Relaxed point defects in BiAgS2 (Pnma)

Each is one defect in a periodic cell, named by the atoms that it adds and removes. Nearby atoms may have rearranged, and its site needn't be the most stable one. Unless it was free, the lattice is the bulk crystal's, which may come from another functional.

One S vacancy (Ag16Bi16S31), relaxed in r2SCAN+rVV10:
63
Lattice="6.2149 -8.0241 0 6.2149 8.0241 0 12.4298 0 15.7587" pbc="T T T"
Bi 7.814 1.003 1.029
Bi 7.799 -7.021 1.102
Bi 7.813 -3.045 1.076
Bi 7.813 5.051 1.076
S 4.153 -2.981 1.247
S 10.368 -3.037 1.247
S 4.153 1.003 1.224
S 10.364 1.003 1.265
Ag 11.217 -1.054 2.639
Ag 11.217 3.06 2.639
S 7.397 -1.007 2.741
S 7.397 3.013 2.741
Ag 4.839 -0.97 2.813
Ag 4.839 2.976 2.813
S 7.533 -5.054 2.858
S 13.748 -0.964 2.858
S 10.513 -1.003 5.07
S 10.513 3.009 5.07
S 10.308 -5.054 5.214
Ag 7.976 -1.035 5.204
Ag 7.976 3.041 5.204
S 10.308 7.06 5.214
Ag 13.951 -0.396 5.533
Ag 13.951 2.402 5.533
S 13.442 -2.898 6.527
S 13.442 4.904 6.527
S 7.207 1.003 6.608
Bi 11.464 1.003 6.589
Bi 10.892 -2.96 6.817
Bi 10.892 4.966 6.817
Bi 17.072 1.003 6.908
Bi 13.99 -5.03 8.797
Bi 7.775 -0.988 8.797
Bi 14.052 -1.019 8.898
Bi 14.052 3.025 8.898
S 11.514 -0.935 9.021
S 11.514 2.941 9.021
S 11.461 -4.965 9.115
S 17.676 -1.053 9.115
S 14.345 -7.021 10.539
Ag 16.977 -3.121 10.537
Ag 10.762 -2.897 10.537
Ag 10.687 1.003 10.522
Ag 16.938 1.003 10.537
S 14.413 -3.014 10.563
S 14.377 1.003 10.618
S 14.413 5.02 10.563
Ag 20.005 -3.056 13.026
Ag 13.79 -2.962 13.026
S 17.445 -3.02 13.014
S 11.188 1.003 13.004
S 17.456 1.003 13.017
Ag 20.023 1.003 13.038
S 17.445 5.026 13.014
Ag 13.745 1.003 13.08
S 14.53 -0.999 14.532
S 20.72 -1.027 14.527
S 14.53 3.005 14.532
S 20.72 3.034 14.527
Bi 17.061 -5.011 14.736
Bi 17.08 -0.993 14.745
Bi 17.08 2.999 14.745
Bi 17.061 7.017 14.736
